Relaxed structures from a DFT study of Ru(chd)(CO)3 adsorbed on Al-terminated RuAl(100) precovered with 4.3 C2H5 per nm²

They can include metastable forms and reference structures, such as a clean host or a free molecule. Learned potentials proposed many of the starting structures, and made any amorphous part.

A slab (Al72C23H43O3Ru55), relaxed in rev-vdW-DF2 with the first 72 atoms held:
196
Lattice="12.6974 0 0 0 12.6974 0 0 0 30" pbc="T T F"
Al 0 0 6
Al 4.233 0 6
Al 8.465 0 6
Al 2.116 2.116 6
Al 6.349 2.116 6
Al 10.581 2.116 6
Al 0 4.233 6
Al 4.233 4.233 6
Al 8.465 4.233 6
Al 2.116 6.349 6
Al 6.349 6.349 6
Al 10.581 6.349 6
Al 0 8.465 6
Al 4.233 8.465 6
Al 8.465 8.465 6
Al 2.116 10.581 6
Al 6.349 10.581 6
Al 10.581 10.581 6
Ru 2.116 0 7.496
Ru 6.349 0 7.496
Ru 10.581 0 7.496
Ru 0 2.116 7.496
Ru 4.233 2.116 7.496
Ru 8.465 2.116 7.496
Ru 2.116 4.233 7.496
Ru 6.349 4.233 7.496
Ru 10.581 4.233 7.496
Ru 0 6.349 7.496
Ru 4.233 6.349 7.496
Ru 8.465 6.349 7.496
Ru 2.116 8.465 7.496
Ru 6.349 8.465 7.496
Ru 10.581 8.465 7.496
Ru 0 10.581 7.496
Ru 4.233 10.581 7.496
Ru 8.465 10.581 7.496
Al 0 0 8.993
Al 4.233 0 8.993
Al 8.465 0 8.993
Al 2.116 2.116 8.993
Al 6.349 2.116 8.993
Al 10.581 2.116 8.993
Al 0 4.233 8.993
Al 4.233 4.233 8.993
Al 8.465 4.233 8.993
Al 2.116 6.349 8.993
Al 6.349 6.349 8.993
Al 10.581 6.349 8.993
Al 0 8.465 8.993
Al 4.233 8.465 8.993
Al 8.465 8.465 8.993
Al 2.116 10.581 8.993
Al 6.349 10.581 8.993
Al 10.581 10.581 8.993
Ru 2.116 0 10.489
Ru 6.349 0 10.489
Ru 10.581 0 10.489
Ru 0 2.116 10.489
Ru 4.233 2.116 10.489
Ru 8.465 2.116 10.489
Ru 2.116 4.233 10.489
Ru 6.349 4.233 10.489
Ru 10.581 4.233 10.489
Ru 0 6.349 10.489
Ru 4.233 6.349 10.489
Ru 8.465 6.349 10.489
Ru 2.116 8.465 10.489
Ru 6.349 8.465 10.489
Ru 10.581 8.465 10.489
Ru 0 10.581 10.489
Ru 4.233 10.581 10.489
Ru 8.465 10.581 10.489
Al 4.234 4.235 11.948
Al 4.231 12.694 11.949
Al 8.469 0 11.953
Al 12.694 0.003 11.958
Al 2.118 2.114 11.985
Al 6.351 2.12 11.974
Al 10.583 2.115 11.978
Al 8.467 4.238 11.959
Al 12.693 4.23 11.952
Al 6.354 6.343 11.991
Al 2.115 6.358 11.992
Al 10.574 6.354 11.995
Al 0.004 8.468 11.962
Al 4.228 8.467 11.957
Al 8.466 8.46 11.961
Al 2.107 10.576 11.991
Al 6.348 10.577 11.965
Al 10.587 10.576 11.986
Ru 2.121 0.007 13.502
Ru 6.348 0.026 13.5
Ru 0.018 2.117 13.527
Ru 4.243 2.112 13.498
Ru 8.448 2.115 13.517
Ru 2.118 4.229 13.487
Ru 6.349 4.226 13.499
Ru 10.579 4.248 13.515
Ru 0.004 6.353 13.498
Ru 4.224 6.355 13.497
Ru 8.464 6.353 13.544
Ru 6.346 8.432 13.516
Ru 2.121 8.468 13.543
Ru 10.579 8.464 13.525
Ru 4.201 10.579 13.509
Ru 8.493 10.578 13.512
Ru 12.695 10.584 13.513
Ru 10.577 12.683 13.525
Al 0.007 0 14.747
Al 4.234 0.001 14.744
Al 0.01 4.242 14.736
Al 4.23 4.234 14.72
Al 6.346 10.58 14.72
Al 10.575 2.122 14.813
Al 8.458 4.235 14.752
Al 0.003 8.463 14.755
Al 4.231 8.462 14.772
Al 8.462 8.463 14.773
Al 8.457 12.693 14.756
Al 2.156 2.123 15.032
Al 6.34 2.139 15.046
Al 2.115 6.323 15.041
Al 6.322 6.303 15.041
Al 10.608 6.353 15.05
Al 10.605 10.568 15.048
Al 2.086 10.606 15.053
O 10.438 2.163 16.9
C 2.333 2.171 17.044
C 5.971 6.211 17.035
C 6.445 2.094 17.067
C 2.013 6.123 17.051
C 10.768 6.244 17.064
C 10.569 10.539 17.073
C 2.035 10.922 17.056
H 1.295 5.302 17.25
H 5.159 5.468 17.164
H 4.686 7.983 17.176
H 1.423 11.837 17.195
H 7.983 0.533 17.262
H 2.922 3.072 17.304
H 11.594 5.54 17.292
H 9.194 8.848 17.302
H 3.979 11.923 17.28
H 2.96 1.315 17.358
H 7.08 2.943 17.39
H 9.092 4.873 17.437
H 2.981 5.747 17.432
H 0.677 7.821 17.44
H 11.492 10.039 17.426
H 10.65 11.587 17.424
H 6.323 12.635 17.448
H 5.444 2.306 17.486
H 11.117 7.22 17.45
H 8.419 10.433 17.497
H 0.423 1.277 17.63
H 0.408 3.048 17.595
H 6.832 5.777 17.569
H 1.468 10.116 17.551
C 6.98 0.796 17.672
H 8.712 6.579 17.7
C 5.555 7.521 17.698
H 6.363 8.273 17.671
C 9.347 9.871 17.706
H 4.005 10.209 17.708
C 1.036 2.173 17.846
C 9.509 5.83 17.819
C 1.601 7.361 17.846
H 2.379 8.138 17.808
C 3.38 11.117 17.756
C 10.422 2.185 18.076
H 5.235 7.405 18.749
H 7.105 0.838 18.769
H 9.42 9.748 18.802
H 3.285 11.398 18.821
H 1.196 2.2 18.94
H 9.667 5.692 18.904
H 1.396 7.146 18.911
H 9.295 12.263 19.284
H 11.805 12.375 19.436
Ru 10.388 2.169 19.954
C 11.467 3.768 20.098
C 9.73 0.043 20.166
C 11.164 0.118 20.204
O 12.126 4.704 20.226
C 8.653 2.949 20.265
O 7.605 3.374 20.477
C 11.693 0.94 21.234
H 7.894 0.109 21.275
H 0.062 1.164 21.291
C 8.951 12.56 21.454
H 8.972 11.491 21.734
C 10.71 1.555 22.085
C 9.536 0.733 22.582
H 11.077 2.318 22.777
H 8.769 1.404 22.994
H 9.876 0.101 23.422

A slab (Al72C23H43O3Ru55), relaxed in rev-vdW-DF2 with the first 72 atoms held:
196
Lattice="12.6974 0 0 0 12.6974 0 0 0 30" pbc="T T F"
Al 0 0 6
Al 4.233 0 6
Al 8.465 0 6
Al 2.116 2.116 6
Al 6.349 2.116 6
Al 10.581 2.116 6
Al 0 4.233 6
Al 4.233 4.233 6
Al 8.465 4.233 6
Al 2.116 6.349 6
Al 6.349 6.349 6
Al 10.581 6.349 6
Al 0 8.465 6
Al 4.233 8.465 6
Al 8.465 8.465 6
Al 2.116 10.581 6
Al 6.349 10.581 6
Al 10.581 10.581 6
Ru 2.116 0 7.496
Ru 6.349 0 7.496
Ru 10.581 0 7.496
Ru 0 2.116 7.496
Ru 4.233 2.116 7.496
Ru 8.465 2.116 7.496
Ru 2.116 4.233 7.496
Ru 6.349 4.233 7.496
Ru 10.581 4.233 7.496
Ru 0 6.349 7.496
Ru 4.233 6.349 7.496
Ru 8.465 6.349 7.496
Ru 2.116 8.465 7.496
Ru 6.349 8.465 7.496
Ru 10.581 8.465 7.496
Ru 0 10.581 7.496
Ru 4.233 10.581 7.496
Ru 8.465 10.581 7.496
Al 0 0 8.993
Al 4.233 0 8.993
Al 8.465 0 8.993
Al 2.116 2.116 8.993
Al 6.349 2.116 8.993
Al 10.581 2.116 8.993
Al 0 4.233 8.993
Al 4.233 4.233 8.993
Al 8.465 4.233 8.993
Al 2.116 6.349 8.993
Al 6.349 6.349 8.993
Al 10.581 6.349 8.993
Al 0 8.465 8.993
Al 4.233 8.465 8.993
Al 8.465 8.465 8.993
Al 2.116 10.581 8.993
Al 6.349 10.581 8.993
Al 10.581 10.581 8.993
Ru 2.116 0 10.489
Ru 6.349 0 10.489
Ru 10.581 0 10.489
Ru 0 2.116 10.489
Ru 4.233 2.116 10.489
Ru 8.465 2.116 10.489
Ru 2.116 4.233 10.489
Ru 6.349 4.233 10.489
Ru 10.581 4.233 10.489
Ru 0 6.349 10.489
Ru 4.233 6.349 10.489
Ru 8.465 6.349 10.489
Ru 2.116 8.465 10.489
Ru 6.349 8.465 10.489
Ru 10.581 8.465 10.489
Ru 0 10.581 10.489
Ru 4.233 10.581 10.489
Ru 8.465 10.581 10.489
Al 4.231 12.694 11.949
Al 8.468 0.004 11.951
Al 12.695 0.003 11.958
Al 2.117 2.115 11.987
Al 6.353 2.124 11.977
Al 10.584 2.118 11.981
Al 4.234 4.238 11.953
Al 8.47 4.23 11.958
Al 12.692 4.231 11.958
Al 6.346 6.342 11.986
Al 10.582 6.349 11.994
Al 2.116 6.357 12.001
Al 0.008 8.464 11.962
Al 4.225 8.463 11.959
Al 8.465 8.461 11.95
Al 2.107 10.574 11.992
Al 6.345 10.58 11.961
Al 10.589 10.58 11.978
Ru 2.12 0.005 13.502
Ru 6.347 0.029 13.501
Ru 0.018 2.116 13.533
Ru 4.243 2.114 13.496
Ru 8.45 2.113 13.523
Ru 2.116 4.228 13.494
Ru 6.351 4.232 13.504
Ru 10.581 4.247 13.531
Ru -0.001 6.349 13.516
Ru 8.462 6.348 13.51
Ru 4.232 6.354 13.518
Ru 6.345 8.436 13.506
Ru 2.12 8.465 13.547
Ru 10.58 8.471 13.506
Ru 4.2 10.578 13.51
Ru 8.49 10.583 13.495
Ru 12.694 10.582 13.514
Ru 10.578 12.68 13.52
Al 4.233 0.001 14.743
Al 4.232 4.233 14.729
Al 8.462 8.465 14.742
Al 6.347 10.581 14.714
Al 0.006 12.693 14.747
Al 10.575 2.108 14.825
Al 0.009 4.238 14.756
Al 8.46 4.236 14.752
Al 4.234 8.464 14.777
Al 12.695 8.464 14.754
Al 8.457 12.69 14.752
Al 2.158 2.12 15.034
Al 6.34 2.143 15.045
Al 2.117 6.323 15.05
Al 6.351 6.321 15.044
Al 10.577 6.382 15.037
Al 10.595 10.566 15.04
Al 2.085 10.602 15.053
O 10.463 1.928 16.969
C 2.353 2.131 17.043
C 10.455 6.487 17.047
C 6.425 2.126 17.066
C 2.034 6.096 17.059
C 6.279 6.338 17.065
C 10.503 10.51 17.063
C 2.027 10.883 17.059
H 4.631 7.774 17.244
H 8.852 9.064 17.181
H 1.427 11.801 17.217
H 7.909 0.525 17.302
H 3.019 1.292 17.324
H 2.909 3.047 17.324
H 1.312 5.275 17.252
H 9.597 7.141 17.286
H 3.978 11.856 17.322
H 7.087 2.955 17.384
H 9.409 4.593 17.408
H 5.724 5.437 17.388
H 3.006 5.705 17.418
H 11.342 7.015 17.443
H 11.331 9.871 17.426
H 10.724 11.528 17.439
H 5.427 2.378 17.471
H 7.302 6.212 17.469
H 0.711 7.787 17.504
H 6.238 8.489 17.493
H 1.447 10.072 17.53
H 8.357 10.734 17.472
H 6.231 12.674 17.46
H 0.476 1.154 17.609
H 11.164 4.515 17.649
C 9.179 10.017 17.649
C 6.908 0.818 17.691
H 0.415 2.924 17.663
C 5.637 7.582 17.68
H 3.988 10.13 17.697
C 10.282 5.165 17.785
H 2.417 8.099 17.846
C 3.371 11.042 17.771
C 1.068 2.054 17.861
C 1.64 7.319 17.885
C 10.453 1.887 18.143
H 9.218 9.808 18.734
H 7.01 0.865 18.79
H 5.478 7.508 18.77
H 3.274 11.289 18.843
H 10.127 5.292 18.871
H 1.46 7.086 18.95
H 1.245 2.026 18.951
H 9.011 12.085 19.34
H 11.512 11.886 19.567
Ru 10.387 1.836 20.029
C 9.476 12.508 20.232
C 8.744 2.803 20.283
C 11.624 3.302 20.262
C 10.907 12.407 20.312
O 7.742 3.341 20.468
O 12.362 4.158 20.483
H 7.628 0.095 21.287
C 11.5 0.47 21.355
H 12.584 0.562 21.445
C 8.645 12.429 21.498
H 8.537 11.367 21.786
C 10.574 1.207 22.171
C 9.292 0.541 22.637
H 11.01 1.927 22.87
H 8.6 1.307 23.014
H 9.523 12.583 23.497

A slab (Al72C23H43O3Ru55), relaxed in rev-vdW-DF2 with the first 72 atoms held:
196
Lattice="12.6974 0 0 0 12.6974 0 0 0 30" pbc="T T F"
Al 0 0 6
Al 4.233 0 6
Al 8.465 0 6
Al 2.116 2.116 6
Al 6.349 2.116 6
Al 10.581 2.116 6
Al 0 4.233 6
Al 4.233 4.233 6
Al 8.465 4.233 6
Al 2.116 6.349 6
Al 6.349 6.349 6
Al 10.581 6.349 6
Al 0 8.465 6
Al 4.233 8.465 6
Al 8.465 8.465 6
Al 2.116 10.581 6
Al 6.349 10.581 6
Al 10.581 10.581 6
Ru 2.116 0 7.496
Ru 6.349 0 7.496
Ru 10.581 0 7.496
Ru 0 2.116 7.496
Ru 4.233 2.116 7.496
Ru 8.465 2.116 7.496
Ru 2.116 4.233 7.496
Ru 6.349 4.233 7.496
Ru 10.581 4.233 7.496
Ru 0 6.349 7.496
Ru 4.233 6.349 7.496
Ru 8.465 6.349 7.496
Ru 2.116 8.465 7.496
Ru 6.349 8.465 7.496
Ru 10.581 8.465 7.496
Ru 0 10.581 7.496
Ru 4.233 10.581 7.496
Ru 8.465 10.581 7.496
Al 0 0 8.993
Al 4.233 0 8.993
Al 8.465 0 8.993
Al 2.116 2.116 8.993
Al 6.349 2.116 8.993
Al 10.581 2.116 8.993
Al 0 4.233 8.993
Al 4.233 4.233 8.993
Al 8.465 4.233 8.993
Al 2.116 6.349 8.993
Al 6.349 6.349 8.993
Al 10.581 6.349 8.993
Al 0 8.465 8.993
Al 4.233 8.465 8.993
Al 8.465 8.465 8.993
Al 2.116 10.581 8.993
Al 6.349 10.581 8.993
Al 10.581 10.581 8.993
Ru 2.116 0 10.489
Ru 6.349 0 10.489
Ru 10.581 0 10.489
Ru 0 2.116 10.489
Ru 4.233 2.116 10.489
Ru 8.465 2.116 10.489
Ru 2.116 4.233 10.489
Ru 6.349 4.233 10.489
Ru 10.581 4.233 10.489
Ru 0 6.349 10.489
Ru 4.233 6.349 10.489
Ru 8.465 6.349 10.489
Ru 2.116 8.465 10.489
Ru 6.349 8.465 10.489
Ru 10.581 8.465 10.489
Ru 0 10.581 10.489
Ru 4.233 10.581 10.489
Ru 8.465 10.581 10.489
Al 4.224 0.004 11.959
Al 2.111 2.118 12
Al 6.327 2.124 11.979
Al 10.578 2.104 11.983
Al 0.019 4.23 11.953
Al 4.24 4.227 11.964
Al 8.456 4.235 11.959
Al 2.121 6.346 11.99
Al 6.36 6.338 11.988
Al 10.585 6.376 11.982
Al 4.234 8.465 11.95
Al 8.462 8.451 11.963
Al 12.696 8.47 11.96
Al 2.103 10.588 11.989
Al 6.35 10.577 11.963
Al 10.593 10.591 11.994
Al 8.471 12.689 11.962
Al 12.69 12.695 11.975
Ru 10.572 4.269 13.426
Ru 6.356 0.026 13.507
Ru 10.568 0.002 13.548
Ru 4.218 2.114 13.509
Ru 8.429 2.112 13.475
Ru 12.69 2.104 13.511
Ru 2.122 4.246 13.53
Ru 6.389 4.229 13.525
Ru 0.029 6.348 13.518
Ru 4.243 6.344 13.487
Ru 8.466 6.313 13.545
Ru 6.351 8.424 13.513
Ru 2.117 8.467 13.5
Ru 10.58 8.469 13.495
Ru 0.007 10.6 13.534
Ru 4.201 10.586 13.492
Ru 8.488 10.582 13.505
Ru 2.095 12.695 13.537
Al 4.256 4.228 14.746
Al 12.675 4.223 14.74
Al 4.234 8.467 14.744
Al 12.691 8.473 14.749
Al 6.343 10.575 14.716
Al 4.231 0.004 14.761
Al 8.473 8.451 14.765
Al 8.453 12.693 14.842
Al 12.675 0.007 14.87
Al 10.55 2.18 14.872
Al 8.514 4.199 14.917
Al 2.103 2.111 15.036
Al 6.321 2.136 15.036
Al 10.593 6.362 14.996
Al 10.591 10.564 15.037
Al 6.359 6.314 15.068
Al 2.164 6.357 15.082
Al 2.112 10.578 15.074
C 9.854 2.809 16.738
O 8.98 3.737 16.749
H 3.627 7.439 16.754
O 12.476 0.074 16.922
H 9.206 8.559 16.948
O 8.363 12.59 16.87
C 1.957 2.206 17.044
C 10.737 6.298 16.999
C 2.594 7.068 16.971
H 1.98 7.987 16.972
C 10.504 10.332 17.047
H 4.407 0.857 17.142
C 6.194 2.138 17.054
C 6.229 6.11 17.071
H 12.049 8.07 17.093
C 2.192 10.693 17.096
H 0.883 2.345 17.266
H 5.751 3.107 17.345
H 2.348 4.319 17.294
H 10.854 5.234 17.258
H 5.239 5.646 17.252
H 1.869 11.718 17.344
H 3.804 3.325 17.433
H 6.961 5.34 17.381
H 0.155 6.529 17.405
H 11.458 9.883 17.372
H 4.343 11.043 17.359
C 11.655 0.681 17.538
H 2.236 1.243 17.509
H 7.202 2.161 17.496
H 9.783 6.607 17.46
C 9.331 9.498 17.54
H 1.411 10.039 17.533
H 8.378 10.048 17.47
H 5.924 0.029 17.559
C 9.039 0.518 17.632
C 11.914 7.075 17.572
H 5.776 8.197 17.617
H 10.473 11.3 17.563
C 5.388 0.987 17.651
C 2.727 3.358 17.672
H 3.85 9.377 17.682
C 3.533 10.426 17.786
C 6.384 7.344 17.966
H 7.428 7.69 17.984
Ru 10.31 1.625 18.403
C 2.645 6.524 18.402
H 3.461 5.802 18.54
H 9.433 9.145 18.583
H 5.14 1.122 18.72
H 1.713 6.02 18.7
H 11.838 7.285 18.655
H 2.655 3.394 18.775
H 3.504 10.646 18.868
H 9.433 4.925 19.002
H 6.092 7.149 19.013
H 11.75 4.846 19.117
H 2.811 7.345 19.123
H 0.117 2.639 19.526
H 8.032 2.955 19.634
C 11.746 2.784 19.712
C 9.117 2.957 19.779
C 11.296 4.217 19.895
C 9.761 4.325 19.862
C 11.086 1.753 20.475
C 9.671 1.861 20.516
H 9.388 4.844 20.764
H 11.608 0.895 20.902
H 11.693 4.591 20.859
H 9.059 1.073 20.958

A slab (Al72C23H43O3Ru55), relaxed in rev-vdW-DF2 with the first 72 atoms held:
196
Lattice="12.6974 0 0 0 12.6974 0 0 0 30" pbc="T T F"
Al 0 0 6
Al 4.233 0 6
Al 8.465 0 6
Al 2.116 2.116 6
Al 6.349 2.116 6
Al 10.581 2.116 6
Al 0 4.233 6
Al 4.233 4.233 6
Al 8.465 4.233 6
Al 2.116 6.349 6
Al 6.349 6.349 6
Al 10.581 6.349 6
Al 0 8.465 6
Al 4.233 8.465 6
Al 8.465 8.465 6
Al 2.116 10.581 6
Al 6.349 10.581 6
Al 10.581 10.581 6
Ru 2.116 0 7.496
Ru 6.349 0 7.496
Ru 10.581 0 7.496
Ru 0 2.116 7.496
Ru 4.233 2.116 7.496
Ru 8.465 2.116 7.496
Ru 2.116 4.233 7.496
Ru 6.349 4.233 7.496
Ru 10.581 4.233 7.496
Ru 0 6.349 7.496
Ru 4.233 6.349 7.496
Ru 8.465 6.349 7.496
Ru 2.116 8.465 7.496
Ru 6.349 8.465 7.496
Ru 10.581 8.465 7.496
Ru 0 10.581 7.496
Ru 4.233 10.581 7.496
Ru 8.465 10.581 7.496
Al 0 0 8.993
Al 4.233 0 8.993
Al 8.465 0 8.993
Al 2.116 2.116 8.993
Al 6.349 2.116 8.993
Al 10.581 2.116 8.993
Al 0 4.233 8.993
Al 4.233 4.233 8.993
Al 8.465 4.233 8.993
Al 2.116 6.349 8.993
Al 6.349 6.349 8.993
Al 10.581 6.349 8.993
Al 0 8.465 8.993
Al 4.233 8.465 8.993
Al 8.465 8.465 8.993
Al 2.116 10.581 8.993
Al 6.349 10.581 8.993
Al 10.581 10.581 8.993
Ru 2.116 0 10.489
Ru 6.349 0 10.489
Ru 10.581 0 10.489
Ru 0 2.116 10.489
Ru 4.233 2.116 10.489
Ru 8.465 2.116 10.489
Ru 2.116 4.233 10.489
Ru 6.349 4.233 10.489
Ru 10.581 4.233 10.489
Ru 0 6.349 10.489
Ru 4.233 6.349 10.489
Ru 8.465 6.349 10.489
Ru 2.116 8.465 10.489
Ru 6.349 8.465 10.489
Ru 10.581 8.465 10.489
Ru 0 10.581 10.489
Ru 4.233 10.581 10.489
Ru 8.465 10.581 10.489
Al 8.466 8.467 11.947
Al 4.233 0 11.952
Al 8.468 0.002 11.953
Al 12.695 0.006 11.954
Al 2.108 2.124 12.002
Al 6.349 2.114 11.987
Al 10.584 2.122 11.99
Al 0.009 4.233 11.97
Al 4.226 4.233 11.959
Al 8.465 4.227 11.953
Al 2.106 6.343 12.001
Al 6.345 6.349 11.966
Al 10.594 6.342 11.982
Al 0.002 8.458 11.958
Al 4.231 8.462 11.955
Al 2.123 10.577 11.982
Al 6.343 10.585 11.977
Al 10.582 10.583 11.965
Ru 10.578 0.03 13.514
Ru 4.23 2.118 13.501
Ru 8.463 2.113 13.514
Ru 12.694 2.116 13.533
Ru 2.12 4.233 13.549
Ru 6.346 4.211 13.516
Ru 10.583 4.23 13.508
Ru 4.215 6.347 13.513
Ru 12.695 6.349 13.542
Ru 8.484 6.35 13.493
Ru 10.583 8.438 13.511
Ru 2.116 8.469 13.512
Ru 6.351 8.49 13.512
Ru 0.029 10.581 13.502
Ru 4.233 10.577 13.507
Ru 8.439 10.582 13.505
Ru 2.114 12.688 13.496
Ru 6.355 12.696 13.5
Al 4.233 0.001 14.724
Al 8.464 4.232 14.74
Al 8.467 8.467 14.745
Al 10.583 10.583 14.725
Al 8.462 0 14.76
Al 0.001 4.229 14.772
Al 4.233 4.227 14.772
Al 6.357 6.354 14.755
Al 0.002 8.469 14.762
Al 4.234 8.466 14.753
Al 0.002 12.695 14.754
Al 2.124 2.088 15.047
Al 6.343 2.088 15.029
Al 10.572 6.319 15.046
Al 6.322 10.606 15.038
Al 10.571 2.143 15.059
Al 2.113 6.371 15.064
Al 2.143 10.582 15.05
C 6.155 2.091 17.044
H 4.42 3.442 17.039
C 10.287 6.303 17.045
C 2.107 1.815 17.051
C 10.467 2.182 17.079
C 2.204 6.647 17.068
C 2.144 10.546 17.07
C 6.377 10.724 17.053
H 1.501 0.904 17.221
H 4.128 7.714 17.189
H 7.83 12.367 17.172
H 5.655 1.148 17.336
H 9.648 5.428 17.284
O 6.757 6.665 17.332
H 9.661 7.187 17.276
H 1.572 7.527 17.287
H 3.124 1.534 17.387
H 9.408 2.355 17.352
H 11.007 3.081 17.435
H 0.27 9.435 17.386
H 2.834 9.743 17.391
H 8.537 10.757 17.43
H 5.485 11.285 17.391
H 2.602 11.485 17.435
H 10.433 0.035 17.529
H 7.152 2.054 17.522
H 5.948 4.214 17.522
H 6.255 9.708 17.473
H 0.094 11.184 17.535
H 12.052 0.755 17.568
H 0.592 3.314 17.555
C 5.372 3.278 17.598
H 1.714 5.805 17.581
H 4.234 5.99 17.557
C 7.639 11.367 17.626
H 12.164 5.429 17.749
C 3.584 6.872 17.675
C 0.785 10.349 17.746
C 10.991 0.945 17.811
H 12.145 7.196 17.764
C 1.572 2.953 17.92
H 2.251 3.82 17.909
C 11.521 6.306 17.941
C 7.054 7.104 18.369
H 5.058 3.154 18.649
H 7.594 11.553 18.715
H 3.553 7.125 18.752
H 0.852 10.253 18.844
H 10.934 1.03 18.911
H 1.426 2.663 18.976
H 11.287 6.299 19.021
H 7.587 4.265 19.258
O 10.12 9.249 19.302
C 9.172 8.662 19.601
H 5.469 4.872 20.003
H 9.584 5.534 20.035
Ru 7.599 7.659 20.098
C 7.611 4.564 20.318
C 6.518 9.233 20.337
C 8.606 5.695 20.495
O 5.814 10.127 20.521
C 6.211 4.974 20.808
H 7.976 3.679 20.871
C 6.205 6.406 21.305
H 5.215 6.822 21.517
H 5.873 4.308 21.622
C 8.579 6.488 21.691
C 7.286 6.874 22.133
H 9.482 6.872 22.17
H 7.15 7.557 22.972

A slab (Al72C23H43O3Ru55), relaxed in rev-vdW-DF2 with the first 72 atoms held:
196
Lattice="12.6974 0 0 0 12.6974 0 0 0 30" pbc="T T F"
Al 0 0 6
Al 4.233 0 6
Al 8.465 0 6
Al 2.116 2.116 6
Al 6.349 2.116 6
Al 10.581 2.116 6
Al 0 4.233 6
Al 4.233 4.233 6
Al 8.465 4.233 6
Al 2.116 6.349 6
Al 6.349 6.349 6
Al 10.581 6.349 6
Al 0 8.465 6
Al 4.233 8.465 6
Al 8.465 8.465 6
Al 2.116 10.581 6
Al 6.349 10.581 6
Al 10.581 10.581 6
Ru 2.116 0 7.496
Ru 6.349 0 7.496
Ru 10.581 0 7.496
Ru 0 2.116 7.496
Ru 4.233 2.116 7.496
Ru 8.465 2.116 7.496
Ru 2.116 4.233 7.496
Ru 6.349 4.233 7.496
Ru 10.581 4.233 7.496
Ru 0 6.349 7.496
Ru 4.233 6.349 7.496
Ru 8.465 6.349 7.496
Ru 2.116 8.465 7.496
Ru 6.349 8.465 7.496
Ru 10.581 8.465 7.496
Ru 0 10.581 7.496
Ru 4.233 10.581 7.496
Ru 8.465 10.581 7.496
Al 0 0 8.993
Al 4.233 0 8.993
Al 8.465 0 8.993
Al 2.116 2.116 8.993
Al 6.349 2.116 8.993
Al 10.581 2.116 8.993
Al 0 4.233 8.993
Al 4.233 4.233 8.993
Al 8.465 4.233 8.993
Al 2.116 6.349 8.993
Al 6.349 6.349 8.993
Al 10.581 6.349 8.993
Al 0 8.465 8.993
Al 4.233 8.465 8.993
Al 8.465 8.465 8.993
Al 2.116 10.581 8.993
Al 6.349 10.581 8.993
Al 10.581 10.581 8.993
Ru 2.116 0 10.489
Ru 6.349 0 10.489
Ru 10.581 0 10.489
Ru 0 2.116 10.489
Ru 4.233 2.116 10.489
Ru 8.465 2.116 10.489
Ru 2.116 4.233 10.489
Ru 6.349 4.233 10.489
Ru 10.581 4.233 10.489
Ru 0 6.349 10.489
Ru 4.233 6.349 10.489
Ru 8.465 6.349 10.489
Ru 2.116 8.465 10.489
Ru 6.349 8.465 10.489
Ru 10.581 8.465 10.489
Ru 0 10.581 10.489
Ru 4.233 10.581 10.489
Ru 8.465 10.581 10.489
Al 0.003 4.238 11.947
Al 4.233 0.002 11.956
Al 8.465 0 11.952
Al 2.129 2.116 11.983
Al 6.341 2.124 11.982
Al 10.58 2.111 11.96
Al 4.237 4.232 11.959
Al 8.461 4.237 11.955
Al 6.35 6.341 11.99
Al 2.115 6.357 12.002
Al 10.579 6.359 11.988
Al 0.004 8.466 11.966
Al 4.225 8.463 11.958
Al 8.47 8.462 11.958
Al 2.105 10.578 11.993
Al 6.348 10.583 11.963
Al 10.588 10.569 11.984
Al 0 12.692 11.954
Ru 2.119 0.009 13.509
Ru 6.351 0.027 13.512
Ru 0.028 2.114 13.493
Ru 4.235 2.114 13.525
Ru 8.441 2.116 13.508
Ru 2.117 4.228 13.498
Ru 6.354 4.235 13.519
Ru 10.581 4.256 13.489
Ru 8.466 6.348 13.527
Ru 4.232 6.354 13.514
Ru 12.693 6.35 13.515
Ru 6.348 8.441 13.5
Ru 2.119 8.47 13.543
Ru 10.581 8.457 13.529
Ru 4.201 10.581 13.507
Ru 8.492 10.584 13.508
Ru 12.692 10.582 13.52
Ru 10.576 12.667 13.517
Al 0.002 0.002 14.748
Al 10.585 2.12 14.716
Al 0.001 4.231 14.736
Al 4.232 4.237 14.741
Al 6.346 10.58 14.722
Al 8.463 0 14.77
Al 8.469 4.231 14.761
Al 0.002 8.463 14.766
Al 4.234 8.466 14.773
Al 8.461 8.464 14.761
Al 4.234 12.694 14.762
Al 2.132 2.119 15.049
Al 6.34 2.134 15.048
Al 2.113 6.331 15.039
Al 6.351 6.34 15.045
Al 10.58 6.345 15.059
Al 2.086 10.607 15.054
Al 10.598 10.555 15.059
C 2.041 6.127 17.045
C 2.062 10.94 17.048
C 6.48 2.034 17.062
C 2.103 2.191 17.068
H 8.8 4.736 17.132
C 10.498 6.147 17.074
C 6.235 6.458 17.062
H 4.497 7.808 17.093
C 10.512 10.46 17.076
H 7.717 0.218 17.157
H 1.368 5.268 17.246
H 8.912 8.95 17.196
H 1.401 11.817 17.201
H 3.958 12.053 17.21
H 8.627 1.734 17.388
H 0.129 3.086 17.431
H 2.66 3.104 17.351
H 10.39 3.974 17.368
H 5.747 5.533 17.423
H 3.037 5.792 17.394
H 6.05 8.607 17.45
H 11.353 9.826 17.418
H 0.133 1.319 17.503
H 2.697 1.348 17.467
H 5.538 1.607 17.455
H 6.531 3.068 17.453
H 11.526 6.183 17.478
H 7.252 6.441 17.495
H 9.991 7.036 17.491
H 0.632 7.746 17.508
H 8.359 10.61 17.48
H 10.714 11.464 17.497
C 7.666 1.238 17.607
C 9.807 4.883 17.592
C 5.482 7.673 17.601
H 1.558 10.11 17.57
C 9.203 9.923 17.658
H 4.086 10.347 17.659
C 3.411 11.219 17.709
C 0.734 2.214 17.752
H 2.327 8.15 17.817
C 1.594 7.331 17.872
H 4.518 3.598 18.417
H 7.624 1.066 18.697
H 9.622 4.894 18.681
H 5.235 7.608 18.677
H 9.248 9.73 18.744
H 3.329 11.516 18.768
H 0.798 2.258 18.853
H 1.446 7.097 18.942
C 4.538 4.105 19.383
H 2.373 4.438 19.518
H 6.616 3.708 19.804
C 3.344 4.566 19.999
O 5.343 0.291 20.153
C 5.722 4.207 20.193
H 6.404 6.24 20.311
C 4.888 1.276 20.552
C 5.978 5.474 20.986
Ru 4.194 2.938 21.211
C 3.511 5.069 21.334
H 4.439 7.003 21.279
C 4.681 5.987 21.641
C 2.504 2.157 21.688
H 6.746 5.277 21.749
H 2.594 5.274 21.895
O 1.473 1.718 21.967
H 4.802 6.072 22.731
C 5.041 2.946 22.93
O 5.573 3.029 23.951
